Relaxed point defects in Cu2HgSnTeS3 (Cm)

Each is one defect in a periodic cell, named by the atoms that it adds and removes. Nearby atoms may have rearranged, and its site needn't be the most stable one. Unless it was free, the lattice is the bulk crystal's, which may come from another functional.

One interstitial P atom (Cu12Hg6PS18Sn6Te6, atomic moments summing to 0.7 μB), loosely relaxed in r2SCAN:
49
Lattice="-3.9764 -8.1271 5.6616 3.9764 -8.1271 -5.6616 8.2226 -4.0635 5.6567" pbc="T T T"
S 4.106 -12.218 -1.382
Te 3.975 -8.116 -1.376
Cu 4.084 -10.346 -0.077
Cu 0.106 -9.731 -0.059
Cu 4.078 -5.869 -0.085
Cu 4.071 -14.021 0.018
Cu 8.113 -9.883 -0.041
Cu -0.073 -2.226 0.482
S 6.098 -6.246 0.956
S 6.064 -14.316 1.103
S 2.064 -10.163 1.056
S 6.085 -10.074 1.064
S 10.087 -10.122 1.092
S 2.068 -6.023 1.051
S 9.986 -14.24 1.227
S 2.069 -13.98 1.171
S 2.106 -2.266 1.247
Sn 10.103 -12.154 2.512
Sn 6.035 -16.289 2.58
Hg 2.175 -16.217 2.602
Hg 6.204 -12.208 2.605
Sn 1.997 -12.048 2.646
Sn 5.996 -8.132 2.57
Hg 6.18 -4.328 2.591
Hg 2.018 -8.089 2.667
Hg -1.879 -4.266 2.699
Sn 2.009 -4.202 2.706
S 8.276 -12.061 4.145
S 4.195 -16.228 4.207
S 0.115 -12.154 4.218
S 4.143 -8.075 4.173
Te 8.157 -7.968 4.246
Te 8.147 -16.042 4.335
Te -0.123 -8.124 4.343
Te 4.104 -12.113 4.384
Te 4.112 -4.069 4.413
Cu 8.348 -10.224 5.459
S -3.531 -8.271 5.462
Cu 4.203 -14.403 5.56
Cu 0.075 -10.376 5.642
Cu 4.168 -9.827 5.621
Cu 4.082 -6.335 5.628
Cu 8.209 -18.21 5.668
S 6.303 -10.086 6.521
S 6.259 -14.029 6.622
S 2.11 -10.037 6.693
Sn 6.159 -12.014 8.046
Hg 6.354 -16.055 8.232
P 4.147 -11.454 9.363

One interstitial Zn atom (Cu12Hg6S18Sn6Te6Zn, charge +2), loosely relaxed in r2SCAN:
49
Lattice="-3.9764 -8.1271 5.6616 3.9764 -8.1271 -5.6616 8.2226 -4.0635 5.6567" pbc="T T T"
Hg 2.231 -11.719 -2.963
S 4.113 -12.192 -1.41
Te 3.959 -8.144 -1.307
Cu 4.065 -13.976 -0.01
Cu 4.105 -10.382 -0.026
Cu 8.165 -9.84 -0.004
Cu 0.097 -6.297 -0.042
Cu 4.091 -5.91 -0.032
Cu 0.016 -1.781 -0.002
Cu 0.088 -9.814 0.062
S 6.099 -14.185 1.037
S 10.134 -13.996 0.987
S 10.198 -10.2 1.029
S 6.138 -6.291 1.017
S 2.032 -14.115 1.056
S 2.076 -10.255 1.092
S 6.127 -10.067 1.069
S 2.074 -6.035 1.102
S 2.045 -2.09 1.071
Hg 2.071 -16.22 2.59
Sn 5.901 -16.05 2.593
Sn 1.961 -12.195 2.624
Sn 10.08 -12.094 2.602
Hg 2.22 -8.161 2.63
Sn 6.048 -8.18 2.632
Sn 1.955 -4.06 2.566
Hg 6.168 -12.113 2.655
Hg 6.001 -4.461 2.658
S 4.116 -16.202 4.227
S 8.225 -12.172 4.23
Te 8.13 -16.199 4.259
S 0.135 -12.213 4.273
S 4.22 -8.097 4.271
Te 4.061 -12.154 4.401
Te 0.113 -8.128 4.43
Te 8.134 -8.095 4.388
Te 4.022 -3.944 4.369
Cu 8.259 -18.508 5.602
Cu 4.222 -14.416 5.612
Cu 0.059 -10.393 5.597
Cu 4.127 -6.225 5.552
Cu 4.197 -9.905 5.669
S 6.262 -14.263 6.697
S 6.194 -10.292 6.91
S 2.19 -10.003 6.897
Sn 6.343 -12.393 8.245
Hg 6.315 -16.322 8.343
Zn 4.171 -10.198 8.307
S 4.323 -12.171 9.729

One interstitial Zn atom (Cu12Hg6S18Sn6Te6Zn), loosely relaxed in r2SCAN:
49
Lattice="-3.9764 -8.1271 5.6616 3.9764 -8.1271 -5.6616 8.2226 -4.0635 5.6567" pbc="T T T"
Hg 6.21 -8.556 -2.767
Te 3.953 -8.115 -1.262
Zn 2.502 -13.666 -0.942
S 4.25 -12.237 -0.574
Cu 0.056 -9.934 -0.066
Cu 8.149 -10.061 -0.047
Cu 4.071 -5.804 -0.038
Cu 3.992 -10.181 0.282
Cu 4.223 -13.961 0.909
S 10.231 -10.243 0.983
S 2.024 -6 1.022
S 1.982 -2.051 1.012
S 6.101 -6.176 1.066
S 6.145 -9.99 1.163
S 6.304 -14.455 1.342
S 1.924 -10.087 1.268
S 1.924 -14.231 1.411
Hg -1.358 -3.984 2.141
Sn 10.149 -12.198 2.51
Sn 1.34 -4.056 2.549
Sn 6.009 -8.059 2.646
Sn 6.165 -16.464 2.702
Sn 1.866 -12.089 2.672
Hg 6.215 -12.097 2.658
Hg 2.056 -7.845 2.742
Hg 5.903 -4.097 2.67
Te 8.527 -16.199 4.148
S 8.298 -12.217 4.142
S 4.13 -8.124 4.239
Te 3.694 -4.058 4.203
S 4.305 -16.305 4.316
Te 4.031 -12.233 4.326
S 0.018 -12.095 4.27
Te 8.138 -8.098 4.349
Te -0.212 -7.951 4.366
Cu 8.326 -18.461 5.502
Cu 4.083 -6.248 5.531
Cu 8.238 -5.752 5.525
Cu 4.168 -14.452 5.645
Cu 8.267 -10.433 5.559
Cu 4.102 -9.976 5.567
Cu 0.056 -10.312 5.699
S 6.123 -5.829 6.502
S 6.148 -10.4 6.557
S 6.234 -14.246 6.656
S 2.104 -10.121 6.696
Sn 6.005 -12.273 8.096
Hg 6.235 -16.345 8.232
S 4.165 -12.138 9.723

One interstitial Zn atom (Cu12Hg6S18Sn6Te6Zn, charge -2), loosely relaxed in r2SCAN:
49
Lattice="-3.9764 -8.1271 5.6616 3.9764 -8.1271 -5.6616 8.2226 -4.0635 5.6567" pbc="T T T"
S 4.241 -12.168 -1.562
Te 3.951 -8.152 -1.524
Te 8.453 -11.963 -0.439
Cu 0.374 -14.336 -0.238
Cu 4.352 -13.94 -0.169
Cu 3.87 -10.344 -0.229
Cu 4.043 -6.001 -0.104
Cu 0.117 -1.872 -0.079
Cu 7.082 -9.814 0.013
Cu -0.009 -6.348 0.018
S 6.349 -14.221 0.902
S 2.32 -14.071 0.929
S 1.864 -10.304 0.967
S 2.008 -6.077 0.991
S 2.122 -2.23 0.978
S 5.881 -6.016 1.329
S 5.496 -10.215 1.422
S 11.016 -9.978 1.447
Sn 5.248 -16.184 2.163
Sn 9.976 -12.178 2.251
Hg 2.092 -16.314 2.403
Sn 1.976 -12.223 2.514
Hg 2.164 -8.16 2.453
Sn 5.932 -8.116 2.585
Sn 2.418 -4.136 2.673
Hg 6.255 -12.578 2.798
Hg -1.833 -11.872 2.777
Hg -1.902 -4.196 2.86
Te 7.748 -16.224 3.965
S 8.34 -12.173 4.215
S 4.135 -8.12 4.246
S 0.21 -12.235 4.255
Te 8.118 -8.199 4.27
Te 4.029 -12.258 4.369
Te 0.134 -8.157 4.354
S 4.092 -16.165 4.902
Zn 5.746 -17.641 5.329
Cu 8.099 -14.108 5.423
Cu 4.199 -9.967 5.578
Cu 0.202 -10.457 5.653
Cu 4.464 -6.514 5.76
Cu 3.988 -14.232 6.061
S 6.189 -10.251 6.723
S 2.214 -10.194 6.692
S 6.173 -14.022 6.756
S 6.449 -6.283 6.811
Sn 6.211 -12.123 8.288
Hg 2.095 -11.872 8.563
S 4.377 -12.198 9.905

One interstitial Zn atom (Cu12Hg6S18Sn6Te6Zn, charge -4), loosely relaxed in r2SCAN:
49
Lattice="-3.9764 -8.1271 5.6616 3.9764 -8.1271 -5.6616 8.2226 -4.0635 5.6567" pbc="T T T"
S 2.76 -6.236 -3.796
Sn 2.318 -8.485 -2.785
S 4.109 -12.207 -1.743
Te 4.663 -8.28 -1.096
Te 8.206 -11.805 -0.851
Cu 4.199 -13.864 -0.184
Cu 4.185 -5.838 -0.167
Cu 3.921 -10.702 -0.067
Cu 6.907 -9.649 -0.148
Cu 0.106 -14.32 -0.036
Zn 9.592 -9.894 0.194
S 2.026 -6.252 0.59
S 1.976 -2.325 0.803
S 2.184 -14.042 0.926
S 6.129 -14.384 0.95
S 1.938 -10.268 1.007
S 5.942 -5.649 1.329
S 5.662 -10.677 1.388
Sn 5.634 -8.129 2.071
Hg 2.532 -16.473 2.353
Hg 2.264 -7.988 2.44
Sn 2.283 -4.332 2.395
Sn 5.352 -16.249 2.466
Sn 2.104 -12.198 2.498
Hg 6.466 -12.648 2.749
Hg -1.931 -11.833 2.96
Te 7.816 -8.169 4.009
Te 7.77 -16.272 4.167
S 8.41 -12.312 4.239
S 0.26 -12.136 4.153
S 4.182 -7.987 4.218
Te 4.135 -12.269 4.349
Te 0.139 -8.073 4.269
S 4.444 -16.183 5.349
Cu 8.121 -10.317 5.399
Cu 8.158 -6.01 5.448
Cu 4.171 -9.879 5.461
Cu 8.145 -14.143 5.603
Cu 0.139 -10.353 5.586
Cu 4.236 -6.242 5.66
Cu 4.039 -14.108 6.193
S 6.167 -10.177 6.621
S 2.165 -9.972 6.617
S 6.252 -6.107 6.688
S 6.232 -13.919 6.885
Sn 6.166 -11.959 8.312
Hg 6.142 -8.15 8.376
Hg 2.115 -11.746 8.459
S 4.33 -12.127 9.932

One interstitial Zn atom (Cu12Hg6S18Sn6Te6Zn, charge -3, atomic moments summing to 0.8 μB), loosely relaxed in r2SCAN:
49
Lattice="-3.9764 -8.1271 5.6616 3.9764 -8.1271 -5.6616 8.2226 -4.0635 5.6567" pbc="T T T"
S 4.2 -12.206 -1.63
Te 4.052 -8.199 -1.484
Te 8.47 -11.817 -0.449
Cu 0.326 -14.277 -0.277
Cu 4.379 -13.944 -0.196
Cu 3.879 -10.423 -0.246
Cu 4.022 -5.994 -0.152
Cu 0.132 -1.829 -0.091
Cu 6.917 -9.683 0.248
S 6.363 -14.29 0.862
S 2.336 -14.047 0.856
S 1.973 -6.107 0.911
S 1.862 -10.314 0.978
S 2.124 -2.227 0.956
S 5.84 -6.014 1.295
S 5.359 -10.492 1.493
S -1.023 -14.009 1.582
Sn 5.286 -16.189 2.217
Hg 2.146 -16.267 2.349
Sn 9.975 -12.154 2.327
Sn 6.011 -8.239 2.405
Hg 2.247 -8.128 2.43
Sn 1.973 -12.247 2.505
Sn 2.393 -4.189 2.626
Hg 6.322 -12.693 2.824
Hg -1.849 -11.876 2.845
Hg -1.938 -4.152 2.771
Hg 5.948 -3.875 2.824
Te 7.748 -16.185 3.981
S 4.222 -8.094 4.152
S 0.236 -12.198 4.284
S 8.294 -12.234 4.329
Te 0.169 -8.151 4.303
Te 8.071 -8.163 4.264
Te 4.044 -12.282 4.37
S 4.171 -16.239 5.122
Zn 5.885 -17.662 5.463
Cu 4.156 -9.924 5.501
Cu 8.073 -14.146 5.558
Cu 8.153 -10.368 5.603
Cu 4.486 -6.426 5.641
Cu 0.218 -10.406 5.663
Cu 3.959 -14.196 6.063
S 6.139 -10.233 6.699
S 2.221 -10.119 6.701
S 6.132 -14.009 6.823
S 6.444 -6.25 6.763
Sn 6.182 -12.076 8.298
S 4.339 -12.158 9.888

One interstitial Zn atom (Cu12Hg6S18Sn6Te6Zn, charge -1, atomic moments summing to 0.7 μB), loosely relaxed in r2SCAN:
49
Lattice="-3.9764 -8.1271 5.6616 3.9764 -8.1271 -5.6616 8.2226 -4.0635 5.6567" pbc="T T T"
Hg 6.195 -8.531 -2.803
Te 3.946 -8.135 -1.264
Zn 2.53 -13.657 -0.955
S 4.269 -12.246 -0.511
Cu 0.116 -14.419 -0.142
Cu 0.066 -9.913 -0.066
Cu 8.145 -10.061 -0.044
Cu 4.088 -5.832 -0.049
Cu 3.988 -10.18 0.307
Cu 4.209 -13.997 0.938
S 10.232 -10.237 0.975
S 2.036 -6.007 1.003
S 1.983 -2.039 0.989
S 6.106 -6.178 1.075
S 6.145 -9.979 1.178
S 1.919 -10.045 1.276
S 6.305 -14.467 1.362
S 1.926 -14.275 1.406
Hg -1.39 -4 2.158
Sn 10.157 -12.195 2.495
Sn 1.33 -4.052 2.534
Sn 6.177 -16.468 2.731
Sn 1.847 -12.093 2.653
Hg 6.191 -12.097 2.677
Sn 6.02 -8.053 2.665
Hg 2.036 -7.827 2.741
Hg 5.911 -4.093 2.699
S 8.298 -12.21 4.127
Te 8.52 -16.208 4.187
S 4.129 -8.109 4.24
Te 3.691 -4.05 4.212
S 4.287 -16.313 4.305
Te 4.009 -12.229 4.328
S 0.03 -12.097 4.306
Te 8.149 -8.092 4.333
Te -0.217 -7.95 4.345
Cu 4.076 -6.235 5.534
Cu 8.23 -5.748 5.517
Cu 4.158 -14.457 5.624
Cu 8.261 -10.43 5.557
Cu 4.101 -9.966 5.554
Cu 0.066 -10.291 5.702
S 6.142 -10.383 6.54
S 6.121 -5.836 6.501
S 6.241 -14.292 6.598
S 2.111 -10.113 6.709
Sn 6.009 -12.294 8.059
Hg 6.285 -16.324 8.215
S 4.17 -12.133 9.719

One interstitial Zn atom (Cu12Hg6S18Sn6Te6Zn, charge +1, atomic moments summing to 0.7 μB), loosely relaxed in r2SCAN:
49
Lattice="-3.9764 -8.1271 5.6616 3.9764 -8.1271 -5.6616 8.2226 -4.0635 5.6567" pbc="T T T"
S 4.091 -12.152 -1.398
Te 3.962 -8.136 -1.308
Cu 0.022 -14.431 -0.026
Cu 4.051 -13.94 -0.009
Cu 4.08 -10.356 0.004
Cu 0.075 -9.868 0.033
Cu 8.149 -9.846 -0.004
Cu 0.065 -6.279 -0.043
Cu 4.062 -5.918 -0.002
Cu 0.028 -1.786 -0.002
S 10.148 -13.985 0.991
S 10.174 -10.217 1.046
S 6.117 -6.27 1.032
S 6.105 -14.163 1.062
S 2.024 -14.086 1.073
S 2.054 -10.233 1.117
S 6.114 -10.065 1.084
S 2.039 -6.036 1.116
S 2.041 -2.112 1.082
Hg -1.732 -3.761 2.54
Hg 2.06 -16.217 2.563
Sn 5.911 -16.063 2.589
Sn 10.069 -12.115 2.604
Sn 6.059 -8.168 2.634
Sn 1.933 -4.066 2.589
Sn 1.953 -12.174 2.652
Hg 6.179 -12.126 2.676
Hg 2.126 -8.142 2.692
Hg 6.128 -4.482 2.767
S 4.092 -16.227 4.193
Te 8.159 -16.223 4.22
S 4.207 -8.052 4.237
S 0.123 -12.222 4.297
S 8.232 -12.172 4.252
Te 4.069 -12.132 4.424
Te 8.164 -8.085 4.359
Te 4.028 -3.942 4.355
Te 0.119 -8.134 4.548
Cu 4.176 -14.439 5.576
Cu 0.075 -10.424 5.64
Cu 4.195 -9.843 5.648
Cu 4.129 -6.208 5.569
S 6.24 -14.425 6.574
S 6.189 -10.099 6.832
S 2.214 -10.015 6.916
Sn 6.446 -12.409 8.127
Hg 6.338 -16.289 8.31
Zn 4.213 -10.248 8.296
S 4.38 -12.145 9.764

One interstitial Fe atom (Cu12FeHg6S18Sn6Te6, charge +2, atomic moments summing to 3.8 μB), loosely relaxed in r2SCAN:
49
Lattice="-3.9764 -8.1271 5.6616 3.9764 -8.1271 -5.6616 8.2226 -4.0635 5.6567" pbc="T T T"
Hg 2.042 -12.231 -2.744
S 4.129 -12.216 -1.365
Te 3.986 -8.136 -1.259
Cu 4.083 -14.02 0.038
Cu 4.105 -10.385 -0.021
Cu -0.025 -9.926 0.036
Cu 8.149 -9.932 -0.019
Cu 4.101 -5.861 -0.048
Cu -0.033 -14.442 0.054
S 10.168 -14.073 1.024
S 2.049 -5.97 1.049
S 6.1 -14.303 1.141
S 2.026 -14.142 1.111
S 2.057 -10.295 1.071
S 10.121 -10.29 1.135
S 6.118 -10.112 1.074
S 6.1 -6.174 1.063
S 2.017 -2.125 1.1
Hg 1.824 -8.132 2.378
Hg -1.664 -12.208 2.476
Sn 5.979 -8.141 2.52
Hg 2.129 -16.25 2.64
Sn 5.997 -16.264 2.636
Sn 1.975 -12.21 2.638
Sn 1.965 -4.059 2.623
Hg 6.222 -12.181 2.655
Sn 10.063 -12.193 2.728
Te 8.186 -8.097 4.201
S 4.159 -16.254 4.261
S 0.125 -12.165 4.272
S 8.213 -12.177 4.318
Te 8.06 -16.248 4.442
Te 4.07 -12.219 4.359
Te 0.03 -8.123 4.428
S 4.215 -8.125 4.351
Te 4.061 -4.036 4.352
Cu 8.234 -10.281 5.605
Cu 4.123 -10.001 5.645
Cu 4.126 -6.246 5.649
Cu 8.245 -5.91 5.623
Cu 4.173 -14.449 5.65
Cu 0.094 -10.375 5.686
Fe 6.038 -8.131 5.873
S 6.194 -10.324 6.69
S 6.159 -14.102 6.802
S 2.115 -10.089 6.79
Hg 2.236 -12.226 8.305
Sn 6.09 -12.209 8.403
S 4.23 -12.174 9.969

One interstitial Fe atom (Cu12FeHg6S18Sn6Te6, charge +4, atomic moments summing to 3.8 μB), loosely relaxed in r2SCAN:
49
Lattice="-3.9764 -8.1271 5.6616 3.9764 -8.1271 -5.6616 8.2226 -4.0635 5.6567" pbc="T T T"
Hg 2.057 -12.237 -2.637
S 4.164 -12.232 -1.326
Te 3.995 -8.155 -1.241
Cu -0.005 -14.494 0.045
Cu 4.122 -10.4 0
Cu -0.009 -9.934 0.029
Cu 8.153 -9.939 -0.024
Cu 4.093 -5.875 -0.034
Cu 4.098 -14.034 0.059
S 2.036 -14.156 1.13
S 2.062 -10.307 1.077
S 10.133 -10.296 1.113
S 6.131 -10.134 1.086
S 6.095 -6.164 1.063
S 2.029 -5.981 1.06
S 2.004 -2.152 1.121
S 6.109 -14.326 1.157
S 10.158 -14.233 1.191
Hg -1.592 -12.211 2.421
Hg 1.781 -8.15 2.351
Sn 5.962 -8.145 2.492
Hg 2.113 -16.273 2.626
Sn 1.99 -4.083 2.647
Sn 5.992 -16.283 2.653
Sn 1.999 -12.219 2.658
Hg 6.189 -12.212 2.653
Sn 10.055 -12.138 2.763
Te 8.223 -8.116 4.199
S 4.134 -16.273 4.257
S 0.111 -12.189 4.272
S 8.183 -12.173 4.338
Te 4.091 -12.214 4.419
Te 0.044 -8.138 4.448
S 4.222 -8.131 4.357
Te 4.103 -4.069 4.402
Te 8.032 -16.281 4.478
Cu 4.157 -14.478 5.639
Cu 8.165 -10.286 5.647
Cu 0.081 -10.407 5.689
Cu 4.144 -9.989 5.691
Fe 6.09 -8.143 5.726
Cu 4.161 -6.276 5.702
Cu 8.177 -5.965 5.684
S 6.157 -14.123 6.773
S 6.175 -10.196 6.841
S 2.102 -10.098 6.79
Hg 2.219 -12.208 8.3
Sn 6.075 -12.288 8.433
S 4.201 -12.234 9.994

One interstitial Fe atom (Cu12FeHg6S18Sn6Te6, atomic moments summing to 3.7 μB), loosely relaxed in r2SCAN:
49
Lattice="-3.9764 -8.1271 5.6616 3.9764 -8.1271 -5.6616 8.2226 -4.0635 5.6567" pbc="T T T"
Te 3.984 -8.051 -1.295
S 4.125 -11.892 -0.911
Cu 8.113 -9.981 -0.049
Cu 4.062 -5.808 0.01
Cu 0.04 -1.782 -0.035
Cu 4.038 -13.841 0.186
Cu 3.994 -10.057 0.337
S 10.169 -14.085 1.02
S 1.995 -6.393 0.971
S 6.087 -14.348 1.097
S 10.15 -10.273 1.056
S 6.092 -6.162 1.138
S 2.062 -1.974 1.074
S 1.972 -14.143 1.182
S 1.877 -10.249 1.226
S 6.13 -9.967 1.177
Fe 0.115 -5.965 2.236
Hg 6.092 -12.166 2.529
Sn 10.126 -12.212 2.58
Hg -1.591 -3.899 2.648
Hg 2.182 -16.285 2.702
Sn 6.069 -16.252 2.65
Sn 1.893 -12.216 2.699
Hg 10.233 -8.276 2.687
Sn 6.119 -8.059 2.709
Sn 1.616 -3.89 2.68
Hg 2.335 -8.258 2.761
S 8.186 -12.425 4.061
Te 8.293 -16.367 4.231
S 4.221 -16.258 4.271
S 0.065 -12.094 4.333
S 4.269 -8.102 4.346
Te -0.032 -7.899 4.324
Te 3.903 -4.051 4.268
Te 4.058 -12.204 4.386
Te 8.162 -8.213 4.496
Cu 8.239 -10.695 5.454
Cu 8.22 -18.54 5.628
Cu 8.186 -14.171 5.577
Cu 4.144 -6.218 5.644
Cu 4.138 -14.457 5.675
Cu 0.129 -10.287 5.727
Cu 4.206 -9.953 5.661
S 6.188 -14.342 6.73
S 6.262 -10.524 6.71
S 2.157 -10.026 6.747
Sn 6.052 -12.444 8.268
Hg 2.1 -12.12 8.314
S 4.211 -12.217 9.86

One interstitial Fe atom (Cu12FeHg6S18Sn6Te6, charge -2, atomic moments summing to 2.1 μB), loosely relaxed in r2SCAN:
49
Lattice="-3.9764 -8.1271 5.6616 3.9764 -8.1271 -5.6616 8.2226 -4.0635 5.6567" pbc="T T T"
Hg 6.529 -8.655 -2.883
Te 4.122 -8.234 -1.357
Fe 2.481 -13.564 -0.759
S 4.225 -12.275 -0.311
Cu 4.085 -5.836 -0.22
Cu 8.175 -10.113 -0.059
Cu 0.101 -14.761 -0.043
Cu 0.117 -9.621 0.094
Cu 3.992 -10.146 0.403
Cu 4.32 -14.166 0.915
S 6.095 -6.199 0.948
S 2.035 -5.898 0.875
S 1.968 -2.086 0.899
S 10.218 -10.422 1.052
S 6.183 -10.025 1.192
S 2.029 -14.573 1.329
S 6.406 -14.573 1.428
S 1.986 -9.789 1.383
Sn 1.625 -12.161 2.239
Hg 5.673 -4.023 2.392
Sn 1.304 -4.026 2.457
Sn 10.211 -12.336 2.588
Sn 5.984 -8.041 2.579
Hg -1.668 -4.211 2.555
Hg 6.14 -12.255 2.703
Sn 6.586 -16.651 2.834
Hg 2.079 -7.559 2.751
Te 3.803 -12.255 4.084
S 8.285 -12.16 4.112
S 0.046 -12.069 4.182
S 4.135 -8.08 4.218
Te 3.671 -4.118 4.227
S 4.464 -16.369 4.312
Te 8.114 -8.044 4.278
Te -0.222 -7.807 4.288
Te 8.565 -16.236 5.115
Cu 3.972 -10.037 5.387
Cu 4.189 -14.415 5.472
Cu 8.199 -10.336 5.522
Cu -0.002 -10.21 5.504
Cu 8.191 -5.708 5.491
Cu 4.173 -6.258 5.613
S 6.036 -10.411 6.399
S 2 -10.091 6.546
S 6.185 -14.152 6.642
S 6.197 -6.049 6.65
Sn 5.968 -12.171 8.059
Hg 6.265 -16.372 8.177
S 4.043 -12.167 9.594

One interstitial Fe atom (Cu12FeHg6S18Sn6Te6, charge -4, atomic moments summing to 1.8 μB), loosely relaxed in r2SCAN:
49
Lattice="-3.9764 -8.1271 5.6616 3.9764 -8.1271 -5.6616 8.2226 -4.0635 5.6567" pbc="T T T"
Hg 6.019 -8.35 -2.83
S 4.084 -12.252 -1.265
Te 3.781 -8.123 -1.317
Cu 8.039 -10.171 -0.051
Cu 0.68 -1.093 -0.083
Cu 4.031 -14.094 0.024
Cu 3.986 -10.38 -0.008
Cu 4.107 -5.821 -0.044
Cu 0.021 -14.55 0.083
S 2.036 -5.941 0.926
S 10.103 -10.461 1.042
S 1.945 -10.318 1.102
S 6.008 -10.13 1.083
S 6.058 -6.216 1.087
S 2.304 -2.025 1.053
S 2.024 -14.276 1.183
S 5.954 -14.298 1.31
Sn 0.851 -3.997 1.93
Sn 9.95 -12.632 2.42
Sn 1.974 -12.241 2.549
Sn -1.764 -8.031 2.545
Hg 10.354 -8.462 2.601
Sn 5.409 -8.166 2.608
Hg 2.669 -7.917 2.638
Sn 5.931 -16.325 2.703
Hg 6.296 -12.012 2.76
Hg 9.95 -15.843 2.933
Hg 6.036 -4.404 3.03
Te 7.976 -8.141 3.944
Te 3.585 -4.103 4.127
S 0.149 -12.182 4.195
Te 0.37 -8.14 4.288
S 4.122 -16.308 4.38
Te 4.03 -12.2 4.407
S 8.21 -12.216 4.373
Te 7.903 -16.279 4.641
S 4.875 -8.032 5.214
Cu 8.253 -10.255 5.45
Cu 3.6 -6.244 5.404
Cu 0.297 -10.399 5.586
Cu 3.994 -10.023 5.743
Cu 4.145 -14.46 5.757
Cu 8.134 -13.962 5.779
S 6.829 -5.79 6.087
Fe 6.872 -8.05 6.284
S 6.25 -10.246 6.623
S 6.136 -14.143 6.899
S 2.112 -10.185 6.955
S 4.459 -11.905 9.595

One interstitial Fe atom (Cu12FeHg6S18Sn6Te6, charge -3, atomic moments summing to 2.9 μB), loosely relaxed in r2SCAN:
49
Lattice="-3.9764 -8.1271 5.6616 3.9764 -8.1271 -5.6616 8.2226 -4.0635 5.6567" pbc="T T T"
Te 4.124 -8.2 -1.352
Fe 2.483 -13.604 -0.762
S 4.226 -12.27 -0.36
Cu 4.085 -5.819 -0.189
Cu 8.174 -10.111 -0.052
Cu 0.087 -14.782 -0.02
Cu 0.1 -9.628 0.108
Cu 3.989 -10.141 0.354
Cu 4.299 -14.151 0.899
S 2.029 -5.858 0.901
S 1.961 -2.059 0.909
S 6.108 -6.201 0.951
S 10.2 -10.435 1.066
S 6.189 -10.016 1.188
S 2.022 -14.586 1.338
S 6.386 -14.57 1.411
S 2 -9.743 1.382
Sn 1.631 -12.132 2.199
Hg 5.681 -4.005 2.393
Sn 1.274 -3.99 2.493
Sn 10.201 -12.339 2.606
Sn 5.997 -8.043 2.587
Hg -1.686 -4.236 2.554
Hg 6.15 -12.245 2.674
Hg 2.576 -16.757 2.784
Sn 6.65 -16.658 2.799
Hg 2.081 -7.555 2.755
Te 3.809 -12.273 4.056
S 8.276 -12.162 4.13
S 0.067 -12.075 4.169
S 4.15 -8.079 4.231
Te 3.681 -4.116 4.222
S 4.503 -16.383 4.296
Te 8.122 -8.04 4.291
Te -0.231 -7.827 4.296
Te 8.556 -16.267 5.166
Cu 3.965 -10.061 5.361
Cu 4.186 -14.432 5.454
Cu 8.2 -10.336 5.541
Cu -0.019 -10.229 5.507
Cu 8.177 -5.692 5.511
Cu 4.168 -6.254 5.622
S 6.026 -10.443 6.379
S 1.996 -10.101 6.518
S 6.172 -14.168 6.645
S 6.187 -6.042 6.662
Sn 5.971 -12.183 8.059
Hg 6.278 -16.386 8.191
S 4.043 -12.161 9.594

One interstitial Fe atom (Cu12FeHg6S18Sn6Te6, charge -1, atomic moments summing to 2.9 μB), loosely relaxed in r2SCAN:
49
Lattice="-3.9764 -8.1271 5.6616 3.9764 -8.1271 -5.6616 8.2226 -4.0635 5.6567" pbc="T T T"
Hg 6.236 -8.521 -2.864
Te 3.992 -8.149 -1.32
S 4.192 -12.14 -0.595
Cu 0.193 -10.076 -0.153
Cu 8.081 -10.009 -0.068
Cu 4.136 -5.907 -0.002
Cu 3.933 -14.146 0.4
Fe 2.222 -12.02 0.363
Cu 4.037 -10.09 0.383
S 2.005 -2.04 0.933
S 10.147 -10.254 0.958
S 2.053 -6.032 0.964
S 6.135 -6.193 1.11
S 6.065 -14.398 1.181
S 6.154 -9.996 1.232
S 1.823 -14.328 1.282
S 1.937 -9.964 1.328
Hg -1.384 -4.013 2.254
Sn 1.377 -4.027 2.387
Sn 10.138 -12.206 2.486
Hg 6.173 -12.241 2.601
Sn 6.149 -16.335 2.709
Sn 6.049 -8.057 2.691
Hg 5.908 -4.022 2.659
Sn 1.901 -12.284 2.847
Hg 2.129 -7.614 2.891
Te 8.619 -16.336 4.11
S 8.283 -12.285 4.104
Te 3.634 -4.02 4.182
S 4.231 -16.254 4.31
S 0.02 -12.185 4.343
S 4.191 -8.099 4.306
Te 4.109 -12.215 4.442
Te 8.193 -8.142 4.379
Te -0.109 -8.027 4.401
Cu 8.194 -18.573 5.525
Cu 8.282 -10.504 5.514
Cu 8.208 -5.771 5.509
Cu 0.115 -10.294 5.618
Cu 4.005 -6.181 5.572
Cu 4.234 -14.457 5.709
Cu 4.126 -9.931 5.662
S 6.095 -5.861 6.503
S 6.21 -10.394 6.578
S 6.329 -14.247 6.669
S 2.104 -10.074 6.718
Sn 6.109 -12.252 8.146
Hg 6.308 -16.336 8.208
S 4.184 -12.182 9.681
